Relaxed surfaces of Ti5Mg4N9 (C2/m)

Miller indices refer to the conventional cell with roughly a = 10.0 Å, b = 3.0 Å, c = 12.8 Å, beta = 115.2°. A slab's termination, or an adsorbate's site, needn't be the most stable one. Unless it was free, the lattice is the bulk crystal's, which may come from another functional.

A (10-3) slab (20 Mg, 45 N and 25 Ti atoms), relaxed in r2SCAN:
90
Lattice="3.0037 0 0 0 27.275 0 0 0 23.3504" pbc="T T F"
Mg 1.502 1.565 7.332
N 0 3.182 7.312
N 0 24.352 7.316
Mg 1.502 7.641 7.361
N 0 9.254 7.357
Mg 1.502 13.653 7.399
N 0 18.176 7.436
Mg 1.502 22.755 7.362
N 0 27.203 7.436
Ti 1.502 4.52 7.514
N 0 6.024 7.469
N 0 12.082 7.497
N 0 15.297 7.485
N 0 21.074 7.452
Ti 1.502 25.707 7.496
Ti 1.502 10.595 7.568
Ti 1.502 16.675 7.629
Ti 1.502 19.69 7.592
N 1.502 25.819 9.434
Ti 0 0.047 9.451
Mg 0 3.02 9.508
N 1.502 4.618 9.452
Ti 0 6.134 9.479
Mg 0 9.071 9.524
N 1.502 10.667 9.536
N 1.502 19.757 9.501
Mg 0 24.234 9.523
N 1.502 1.445 9.558
N 1.502 7.511 9.595
Ti 0 12.193 9.553
N 1.502 13.645 9.582
Ti 0 15.082 9.614
N 1.502 16.625 9.564
Mg 0 18.204 9.648
Ti 0 21.271 9.571
N 1.502 22.65 9.582
N 0 0.054 11.582
Ti 1.502 1.48 11.62
Mg 1.502 4.525 11.59
N 0 21.259 11.627
Mg 1.502 25.739 11.62
N 0 2.923 11.697
N 0 6.112 11.666
Ti 1.502 7.576 11.676
N 0 9.072 11.675
Ti 1.502 10.568 11.675
N 0 12.031 11.684
N 0 15.22 11.653
Ti 1.502 16.663 11.731
Mg 1.502 19.679 11.73
Ti 1.502 22.709 11.675
N 0 24.159 11.723
Mg 1.502 13.618 11.76
N 0 18.09 11.769
Ti 0 3.061 13.736
Mg 0 27.214 13.702
N 1.502 1.519 13.786
N 1.502 4.498 13.768
Ti 0 5.95 13.798
N 1.502 7.477 13.814
Mg 0 9.073 13.827
N 1.502 10.632 13.755
Mg 0 15.123 13.843
N 1.502 16.699 13.793
Mg 0 21.184 13.828
N 1.502 22.768 13.768
Ti 0 24.147 13.78
N 1.502 25.661 13.849
Ti 0 12.009 13.871
N 1.502 13.525 13.898
Ti 0 18.096 13.899
N 1.502 19.6 13.916
Ti 1.502 1.469 15.722
Ti 1.502 7.548 15.782
Ti 1.502 13.623 15.836
Ti 1.502 25.728 15.759
N 0 2.847 15.865
N 0 6.061 15.853
N 0 12.119 15.881
N 0 18.216 15.914
Ti 1.502 19.711 15.854
N 0 24.344 15.899
N 0 27.243 15.914
Mg 1.502 4.49 15.952
N 0 8.889 15.993
Mg 1.502 10.502 15.989
N 0 14.961 16.039
Mg 1.502 16.579 16.018
N 0 21.066 16.034
Mg 1.502 22.663 15.988
